Relaxed structures from a DFT study of an O vacancy holding one H in amorphous InGaZnO4 of low density (5.53 g/cm³)

They can include metastable forms and reference structures, such as a clean host or a free molecule. Learned potentials proposed many of the starting structures, and made any amorphous part.

A periodic cell (Ga24HIn24O95Zn24, charge +1), relaxed in r2SCAN:
168
Lattice="12.9385 0 0 0 12.9385 0 0 0 12.9385" pbc="T T T"
O 9.104 11.69 0.043
O 10.421 4.31 0.088
O 1.174 7.864 0.343
Ga 7.301 11.308 0.434
Ga 3.09 0.469 0.59
O 9.913 7.37 0.701
O 3.774 9.834 0.713
O 5.618 2.361 0.759
O 7.472 5.179 0.809
H 0.274 9.527 0.792
O 1.298 0.071 0.93
Ga 9.31 0.456 0.908
Zn 0.777 1.909 0.911
O 2.232 5.154 0.96
O 2.816 2.309 1.17
O 11.174 0.281 1.338
O 12.783 3.472 1.28
O 0.886 10.033 1.355
In 12.629 11.752 1.366
O 5.572 7.594 1.529
O 4.401 12.696 1.581
Zn 6.354 3.908 1.715
In 4.069 6.106 1.653
O 7.659 12.852 1.773
Zn 10.82 8.475 1.921
In 10.814 3.485 1.978
O 6.482 10.413 1.996
Ga 0.852 4.748 2.15
In 8.686 6.311 2.084
In 5.897 0.976 2.481
In 1.117 8.011 2.451
In 4.334 10.838 2.47
O 9.617 1.86 2.557
O 12.87 6.275 2.586
O 4.638 4.394 2.803
Ga 3.251 3.089 2.855
Ga 6.371 8.738 2.863
O 9.234 4.516 2.968
O 2.906 7.174 2.979
Zn 10.863 0.331 3.307
O 6.875 2.766 3.274
O 10.265 7.115 3.396
Zn 7.703 11.696 3.422
O 1.707 3.822 3.521
O 7.497 7.428 3.452
O 12.363 11.62 3.537
O 4.237 1.796 3.692
Ga 11.825 9.816 3.716
Ga 8.645 2.963 3.77
O 11.803 4.101 3.776
Ga 11.568 5.932 3.924
O 4.893 9.28 3.926
O 0.446 8.861 4.184
O 3.469 11.627 4.214
O 6.209 12.703 4.178
O 8.083 10.025 4.36
O 9.513 12.418 4.415
O 1.505 1.033 4.531
Zn 3.912 7.595 4.477
Zn 9.175 8.339 4.501
Ga 3.264 0.476 4.609
In 0.235 2.781 4.74
In 5.591 3.584 4.779
O 11.742 1.216 4.864
O 10.712 9.682 5.226
O 7.189 4.757 5.401
Zn 6.998 6.658 5.353
In 0.163 12.535 5.411
O 9.085 2.588 5.493
Zn 4.521 10.534 5.492
Ga 9.201 10.948 5.519
O 12.089 6.435 5.6
O 3.758 3.799 5.68
Zn 0.656 7.698 5.724
O 5.159 6.977 5.779
In 10.014 0.825 6.137
O 2.494 6.986 6.113
O 8.588 7.4 6.078
In 6.239 0.281 6.176
O 3.917 0.771 6.339
Zn 2.57 5.098 6.283
O 6.151 2.361 6.499
O 12.934 3.86 6.536
O 1.61 11.464 6.519
O 8.247 12.663 6.689
O 11.435 11.924 6.76
O 5.515 11.367 6.909
In 8.187 3.804 6.952
Ga 11.795 5.299 6.994
O 3.892 9.325 7.148
Ga 4.061 7.468 7.157
O 0.222 8.748 7.264
In 11.401 9.853 7.315
O 9.109 10.209 7.285
O 0.597 0.92 7.367
In 4.197 2.741 7.437
Ga 8.774 8.353 7.561
In 2.49 0.051 7.7
O 10.158 4.783 7.657
Zn 12.538 2.536 7.862
In 1.87 9.927 7.86
O 10.876 1.491 7.983
O 2.571 4.304 8.065
O 10.49 8.145 8.28
Zn 8.187 11.609 8.287
O 12.779 5.951 8.432
Ga 4.899 10.542 8.489
O 8.121 2.475 8.611
In 12.218 12.719 8.631
O 7.382 8.161 8.702
O 4.498 6.721 8.819
O 7.738 5.074 8.858
O 3.232 11.387 8.926
O 3.266 1.537 8.953
O 5.236 3.786 8.986
Zn 0.207 7.728 9.037
Ga 1.133 4.855 9.071
O 12.609 10.677 9.077
O 2.061 8.361 9.204
Zn 6.479 6.526 9.252
Ga 9.565 5.103 9.399
O 6.522 11.214 9.376
O 0.241 3.312 9.629
Ga 6.867 3.333 9.65
In 9.635 1.547 9.709
Zn 3.776 4.733 9.75
O 4.935 9.292 9.931
O 8.587 12.637 9.932
Ga 3.639 7.96 10.008
O 0.955 0.034 10.073
Ga 10.383 8.229 10.14
O 2.2 5.744 10.315
O 11.039 0.122 10.406
O 6.283 1.514 10.439
O 10.101 3.554 10.418
In 7.221 9.322 10.383
In 1.7 1.961 10.467
O 9.354 9.71 10.504
Ga 6.848 12.651 10.514
Zn 4.417 1.642 10.571
O 9.905 6.482 10.585
O 12.172 8.425 10.646
Zn 2.519 11.857 10.709
Ga 12.818 10.148 10.863
O 3.287 3.204 11.115
O 6.364 7.088 11.25
Zn 9.929 11.496 11.253
O 7.154 4.014 11.361
O 1.662 10.273 11.396
Zn 12.535 0.111 11.627
In 11.932 3.647 11.559
O 3.24 0.444 11.689
O 12.555 5.579 11.8
O 3.423 7.826 11.852
O 0.126 1.948 11.975
Zn 8.837 3.623 12.241
Ga 6.477 5.538 12.217
In 1.555 6.167 12.192
O 12.041 11.22 12.181
O 6.891 9.765 12.338
O 6.389 12.514 12.256
Zn 10.839 6.268 12.409
Zn 6.819 1.524 12.488
O 8.772 1.683 12.521
In 5.271 8.573 12.665
Ga 2.322 9.228 12.735
Zn 3.972 3.406 12.896
O 4.784 5.163 12.851

A periodic cell (Ga24HIn24O95Zn24, charge +1), relaxed in HSE06:
168
Lattice="12.9385 0 0 0 12.9385 0 0 0 12.9385" pbc="T T T"
O 10.419 4.281 0.082
O 9.088 11.678 0.052
O 1.203 7.858 0.33
Ga 7.292 11.295 0.435
Ga 3.087 0.454 0.59
O 9.896 7.344 0.7
O 3.772 9.814 0.724
O 5.611 2.339 0.783
O 7.437 5.18 0.831
H 0.275 9.51 0.784
O 1.29 0.061 0.922
Ga 9.296 0.429 0.933
Zn 0.789 1.911 0.892
O 2.213 5.151 0.962
O 2.812 2.293 1.178
O 12.766 3.446 1.304
O 11.144 0.223 1.384
O 0.865 10.014 1.363
In 12.634 11.744 1.376
O 5.552 7.574 1.515
O 4.395 12.685 1.586
Zn 6.348 3.885 1.732
In 4.066 6.075 1.653
O 7.645 12.832 1.796
Zn 10.819 8.452 1.905
In 10.799 3.468 1.976
O 6.47 10.394 1.988
In 8.683 6.287 2.072
Ga 0.844 4.719 2.152
In 1.15 7.979 2.429
In 5.884 0.959 2.504
In 4.329 10.826 2.46
O 9.624 1.847 2.587
O 12.896 6.261 2.592
O 4.624 4.375 2.809
Ga 6.36 8.71 2.829
Ga 3.244 3.069 2.865
O 9.215 4.49 2.936
O 2.93 7.158 2.968
Zn 10.85 0.315 3.343
O 6.863 2.751 3.301
O 10.273 7.066 3.38
O 7.489 7.406 3.425
Zn 7.677 11.673 3.444
O 1.692 3.787 3.518
O 12.372 11.604 3.554
O 4.219 1.773 3.696
Ga 11.902 9.781 3.697
Ga 8.639 2.957 3.774
O 11.796 4.093 3.765
Ga 11.594 5.92 3.92
O 4.91 9.281 3.912
O 0.516 8.836 4.161
O 3.482 11.626 4.201
O 6.216 12.704 4.204
O 8.206 9.993 4.256
Zn 3.906 7.616 4.478
Zn 9.181 8.264 4.469
O 9.499 12.421 4.504
Ga 3.245 0.465 4.619
O 1.487 1.024 4.558
In 0.209 2.77 4.737
In 5.588 3.594 4.791
O 11.728 1.208 4.891
O 10.818 9.617 5.229
O 7.176 4.761 5.416
Zn 6.992 6.659 5.351
Ga 9.365 10.837 5.414
In 0.147 12.536 5.429
O 9.097 2.63 5.496
Zn 4.554 10.554 5.475
O 12.105 6.419 5.596
O 3.76 3.807 5.684
Zn 0.659 7.699 5.728
O 5.16 6.992 5.776
O 2.512 7.001 6.116
O 8.559 7.444 6.083
In 6.229 0.323 6.187
In 9.973 0.848 6.159
O 3.901 0.774 6.343
Zn 2.584 5.114 6.289
O 6.112 2.393 6.504
O 12.911 3.847 6.526
O 1.603 11.473 6.526
O 11.445 11.907 6.768
O 8.178 0.003 6.85
O 5.535 11.386 6.9
In 8.181 3.815 6.953
Ga 11.797 5.295 6.995
O 3.908 9.339 7.13
Ga 4.077 7.485 7.155
O 9.085 10.277 7.198
O 0.25 8.763 7.269
In 11.443 9.868 7.338
O 0.592 0.905 7.388
In 4.184 2.755 7.44
Ga 8.758 8.43 7.538
In 2.483 0.059 7.698
O 10.154 4.802 7.658
In 1.91 9.927 7.829
Zn 12.546 2.53 7.861
O 10.884 1.486 7.975
O 2.565 4.322 8.069
Zn 8.163 11.662 8.233
O 10.465 8.224 8.267
O 12.791 5.961 8.419
Ga 4.912 10.572 8.471
O 8.127 2.536 8.632
In 12.213 12.719 8.638
O 7.408 8.207 8.717
O 4.507 6.744 8.814
O 3.247 1.549 8.941
O 7.726 5.099 8.857
O 3.236 11.399 8.908
O 5.214 3.77 9.01
Zn 0.239 7.738 9.04
Ga 1.127 4.859 9.077
O 12.586 10.693 9.095
O 2.088 8.388 9.193
Zn 6.498 6.573 9.271
Ga 9.548 5.097 9.395
O 6.529 11.247 9.368
O 0.247 3.314 9.626
In 9.629 1.544 9.661
Ga 6.856 3.359 9.66
Zn 3.758 4.732 9.764
O 4.961 9.316 9.892
O 8.598 12.649 9.941
Ga 3.667 7.994 9.991
O 0.956 0.044 10.08
Ga 10.378 8.245 10.126
O 2.178 5.741 10.332
O 11.039 0.147 10.396
O 10.101 3.543 10.409
In 7.224 9.382 10.374
O 6.281 1.523 10.456
Zn 4.407 1.642 10.55
In 1.693 1.962 10.464
O 9.352 9.718 10.512
Ga 6.863 12.673 10.511
O 9.918 6.491 10.554
O 12.167 8.436 10.628
Zn 2.515 11.86 10.698
Ga 12.813 10.156 10.87
O 3.268 3.19 11.122
O 6.349 7.075 11.267
Zn 9.917 11.516 11.255
O 7.163 4.032 11.363
O 1.656 10.279 11.402
In 11.918 3.638 11.545
Zn 12.532 0.116 11.618
O 3.248 0.436 11.693
O 12.542 5.556 11.811
O 3.449 7.859 11.825
O 0.121 1.962 11.966
Zn 8.84 3.583 12.229
Ga 6.465 5.53 12.233
In 1.526 6.145 12.2
O 12.045 11.229 12.186
O 6.397 12.495 12.246
O 6.875 9.757 12.33
Zn 10.803 6.242 12.388
Zn 6.805 1.495 12.511
O 8.749 1.673 12.583
In 5.279 8.556 12.664
Ga 2.34 9.221 12.713
Zn 3.968 3.383 12.9
O 4.771 5.144 12.858

A periodic cell (Ga24HIn24O95Zn24, charge +1), relaxed in r2SCAN:
168
Lattice="12.9385 0 0 0 12.9385 0 0 0 12.9385" pbc="T T T"
Zn 3.458 3.701 0.003
O 10.406 4.326 0.126
O 4.84 5.045 0.051
O 9.227 11.078 0.065
O 1.016 8.068 0.27
O 9.56 7.416 0.417
O 4.001 9.905 0.51
Ga 7.411 11.243 0.483
Ga 3.016 0.61 0.689
O 2.22 5.219 0.847
O 1.234 0.017 0.948
O 5.704 2.145 0.877
O 7.499 5.102 0.863
Zn 0.101 1.551 1.043
Ga 9.419 0.775 1.15
In 12.889 11.312 1.165
O 11.299 0.373 1.27
O 2.802 2.384 1.264
O 12.759 3.373 1.385
O 5.575 7.586 1.429
Zn 6.295 3.798 1.682
In 4.099 6.116 1.696
O 1.645 10.11 1.744
O 4.24 12.646 1.677
O 7.862 12.812 1.753
O 6.821 10.377 2.012
In 10.808 3.669 2.076
Ga 0.898 4.695 2.08
In 8.688 6.415 2.079
In 1.081 8.024 2.352
In 3.64 10.781 2.414
In 5.883 0.82 2.533
O 12.916 6.226 2.502
O 9.673 1.974 2.595
Ga 6.293 8.772 2.717
O 11.608 10.953 2.694
Ga 3.276 3.071 2.937
O 4.648 4.394 2.854
O 2.917 7.243 2.946
O 9.176 4.607 3.026
Zn 11.035 12.895 3.223
O 6.887 2.678 3.325
O 10.291 7.202 3.296
O 7.442 7.507 3.411
Zn 7.811 11.576 3.394
O 1.735 3.884 3.538
O 4.293 1.788 3.768
Ga 8.627 3.031 3.804
O 4.826 9.409 3.753
O 11.757 4.21 3.872
Ga 11.605 6.091 3.876
O 0.321 8.628 4.138
Ga 12.151 10.066 4.182
O 3.435 11.701 4.299
O 6.258 12.551 4.255
Zn 9.238 8.396 4.408
O 9.617 12.402 4.437
Zn 3.924 7.718 4.454
O 8.121 10.037 4.548
H 0.306 11.211 4.617
Ga 3.295 0.534 4.729
O 11.826 1.109 4.74
O 1.566 1.151 4.676
In 0.206 2.838 4.685
In 5.628 3.591 4.773
Zn 5.025 10.854 5.134
Zn 7.065 6.683 5.264
O 10.78 9.727 5.342
O 7.208 4.771 5.419
O 9.12 2.585 5.505
O 12.106 6.452 5.607
Ga 9.245 10.988 5.627
O 3.82 3.808 5.718
O 5.222 7.081 5.71
In 0.297 12.701 5.702
Zn 0.707 7.635 5.771
O 8.667 7.407 6.001
In 10.112 0.845 6.085
O 2.57 7.017 6.132
In 6.345 0.331 6.234
Zn 2.645 5.128 6.277
O 3.999 0.793 6.449
O 6.218 2.393 6.538
O 12.895 3.809 6.534
O 8.35 12.654 6.703
O 1.713 11.534 6.757
Ga 11.775 5.266 6.942
O 5.62 11.366 6.89
O 11.475 11.961 6.862
In 8.168 3.754 6.967
Ga 4.179 7.455 7.153
O 0.321 8.792 7.255
O 3.985 9.265 7.371
In 11.46 9.866 7.411
O 9.167 10.194 7.396
O 0.669 0.955 7.515
In 4.227 2.758 7.484
Ga 8.821 8.317 7.505
O 10.161 4.719 7.644
In 2.618 0.066 7.884
Zn 12.533 2.55 7.916
In 1.998 9.914 7.917
O 10.899 1.474 8.005
O 2.583 4.316 8.055
O 10.54 8.101 8.244
Zn 8.226 11.616 8.306
O 12.782 5.921 8.381
Ga 4.963 10.504 8.479
O 8.111 2.388 8.644
O 7.429 8.063 8.657
In 12.263 12.709 8.72
O 4.507 6.684 8.838
O 7.752 4.981 8.869
Zn 0.293 7.676 8.964
O 3.304 1.601 9.059
O 5.243 3.763 9.067
Ga 1.127 4.829 9.056
O 3.392 11.398 9.073
O 12.575 10.654 9.152
Zn 6.505 6.433 9.271
Ga 9.586 5.002 9.387
O 2.035 8.457 9.37
O 6.572 11.14 9.376
In 9.655 1.512 9.727
O 0.242 3.315 9.678
Ga 6.884 3.273 9.691
Zn 3.754 4.775 9.74
Ga 3.641 7.928 10.04
O 8.609 12.573 9.997
O 1.001 0.002 10.14
Ga 10.491 8.079 10.081
O 5 9.224 10.073
O 2.138 5.787 10.287
In 7.234 9.234 10.313
O 10.114 3.494 10.45
O 11.048 0.088 10.463
O 6.275 1.438 10.506
O 9.953 6.378 10.538
Ga 6.841 12.59 10.528
In 1.683 1.952 10.555
O 12.263 8.317 10.607
Zn 4.43 1.772 10.716
O 9.423 9.461 10.711
Zn 2.626 11.887 10.829
Ga 12.921 10.028 10.873
O 3.214 3.297 11.116
O 6.354 6.946 11.236
Zn 9.961 11.55 11.288
O 7.171 3.933 11.4
O 1.69 10.362 11.528
In 11.933 3.658 11.603
Zn 12.569 0.041 11.663
O 3.213 0.554 11.78
O 12.511 5.592 11.918
O 3.36 7.749 11.89
O 0.052 1.917 12.004
In 1.464 6.378 12.13
O 12.079 11.111 12.159
Zn 8.834 3.591 12.309
Ga 6.496 5.448 12.281
O 7.099 9.546 12.347
O 6.501 12.378 12.285
Zn 10.761 6.264 12.44
O 8.837 1.618 12.537
In 5.295 8.514 12.523
Zn 6.87 1.415 12.556
Zn 9.173 9.143 12.776
Ga 2.364 9.317 12.873

A periodic cell (Ga24HIn24O95Zn24, charge +1), relaxed in HSE06:
168
Lattice="12.9385 0 0 0 12.9385 0 0 0 12.9385" pbc="T T T"
O 9.219 11.057 0.048
O 10.404 4.312 0.125
O 4.833 5.026 0.078
O 1.064 8.044 0.28
O 9.556 7.404 0.428
O 4.017 9.88 0.516
Ga 7.417 11.235 0.478
Ga 3.007 0.609 0.685
O 5.723 2.127 0.908
O 7.484 5.104 0.883
O 2.21 5.213 0.855
O 1.225 0.023 0.952
Zn 0.061 1.542 1.036
Ga 9.399 0.798 1.18
In 0.003 11.29 1.159
O 11.266 0.398 1.291
O 2.816 2.377 1.265
O 12.744 3.369 1.398
O 5.56 7.567 1.445
Zn 6.287 3.789 1.704
In 4.099 6.09 1.716
O 1.669 10.093 1.735
O 4.232 12.64 1.668
O 7.857 12.802 1.755
O 6.841 10.351 1.996
In 10.796 3.671 2.078
Ga 0.887 4.682 2.09
In 8.689 6.414 2.084
In 1.111 8.009 2.354
In 3.645 10.78 2.401
In 5.865 0.818 2.547
O 0 6.228 2.517
O 9.645 2.007 2.603
Ga 6.292 8.762 2.713
O 11.677 10.968 2.696
Ga 3.275 3.06 2.936
O 4.639 4.383 2.874
O 9.18 4.619 3.033
O 2.931 7.226 2.95
Zn 11.062 12.876 3.227
O 10.296 7.191 3.296
O 6.877 2.683 3.357
O 7.445 7.504 3.404
Zn 7.804 11.566 3.385
O 1.728 3.857 3.535
O 4.829 9.416 3.737
O 4.275 1.775 3.775
Ga 8.616 3.055 3.817
O 11.768 4.211 3.854
Ga 11.614 6.089 3.873
O 0.358 8.639 4.129
Ga 12.19 10.072 4.186
O 6.256 12.553 4.246
O 3.429 11.706 4.28
Zn 9.245 8.385 4.407
O 9.64 12.406 4.444
Zn 3.927 7.732 4.457
O 8.159 10.044 4.533
H 0.339 11.222 4.632
Ga 3.273 0.529 4.736
O 1.548 1.149 4.702
In 0.195 2.837 4.688
O 11.826 1.113 4.752
In 5.628 3.583 4.796
Zn 5.009 10.864 5.127
Zn 7.069 6.678 5.266
O 10.816 9.733 5.339
O 7.199 4.762 5.447
O 9.118 2.601 5.513
O 12.118 6.439 5.603
Ga 9.285 10.983 5.609
O 3.842 3.815 5.748
O 5.227 7.091 5.71
In 0.281 12.706 5.72
Zn 0.706 7.639 5.772
O 8.656 7.428 6.009
In 10.103 0.858 6.07
O 2.581 7.021 6.136
In 6.351 0.33 6.216
Zn 2.659 5.132 6.301
O 3.975 0.79 6.452
O 6.205 2.37 6.541
O 12.869 3.798 6.529
O 8.347 12.684 6.689
O 1.696 11.539 6.769
Ga 11.778 5.267 6.947
O 5.621 11.384 6.878
O 11.476 11.959 6.867
In 8.176 3.76 6.977
Ga 4.189 7.467 7.149
O 0.329 8.809 7.254
O 3.997 9.28 7.33
In 11.472 9.876 7.411
O 9.173 10.211 7.375
O 0.655 0.939 7.535
In 4.229 2.741 7.489
Ga 8.826 8.34 7.504
O 10.16 4.734 7.651
In 2.604 0.066 7.88
Zn 12.534 2.543 7.918
In 2.026 9.905 7.878
O 10.893 1.466 7.99
O 2.569 4.317 8.068
O 10.542 8.132 8.239
Zn 8.225 11.636 8.278
O 12.797 5.929 8.372
Ga 4.963 10.522 8.459
O 8.111 2.413 8.652
O 7.462 8.076 8.683
In 12.252 12.703 8.724
O 4.513 6.695 8.829
O 7.748 4.987 8.874
O 3.28 1.6 9.05
Zn 0.306 7.691 8.965
O 5.229 3.735 9.077
Ga 1.119 4.831 9.071
O 3.388 11.404 9.053
O 12.524 10.662 9.172
Zn 6.519 6.458 9.291
O 2.063 8.462 9.333
Ga 9.578 5.001 9.391
O 6.576 11.167 9.36
In 9.659 1.518 9.695
O 0.239 3.314 9.679
Ga 6.877 3.283 9.699
Zn 3.741 4.771 9.73
Ga 3.663 7.95 10.023
O 5.02 9.238 10.007
O 8.609 12.595 9.975
O 0.987 0.006 10.147
Ga 10.492 8.088 10.071
O 2.125 5.786 10.304
In 7.222 9.279 10.298
O 10.118 3.487 10.443
O 11.036 0.095 10.455
O 6.265 1.441 10.518
O 9.968 6.383 10.523
Ga 6.849 12.608 10.515
In 1.669 1.947 10.555
O 12.261 8.328 10.603
Zn 4.41 1.768 10.696
O 9.414 9.457 10.702
Zn 2.612 11.884 10.814
Ga 12.915 10.036 10.877
O 3.188 3.287 11.113
O 6.324 6.925 11.258
Zn 9.94 11.559 11.278
O 7.174 3.946 11.4
O 1.692 10.348 11.524
In 11.924 3.657 11.601
Zn 12.551 0.047 11.658
O 3.203 0.548 11.778
O 12.51 5.575 11.926
O 3.386 7.771 11.862
O 0.038 1.927 11.999
In 1.454 6.357 12.139
O 12.104 11.117 12.179
Zn 8.831 3.57 12.308
Ga 6.484 5.433 12.302
O 7.084 9.532 12.326
O 6.519 12.358 12.266
Zn 10.744 6.247 12.432
In 5.309 8.482 12.544
Zn 6.858 1.385 12.569
O 8.817 1.618 12.566
Zn 9.156 9.123 12.755
Ga 2.393 9.298 12.85
Zn 3.427 3.707 12.934
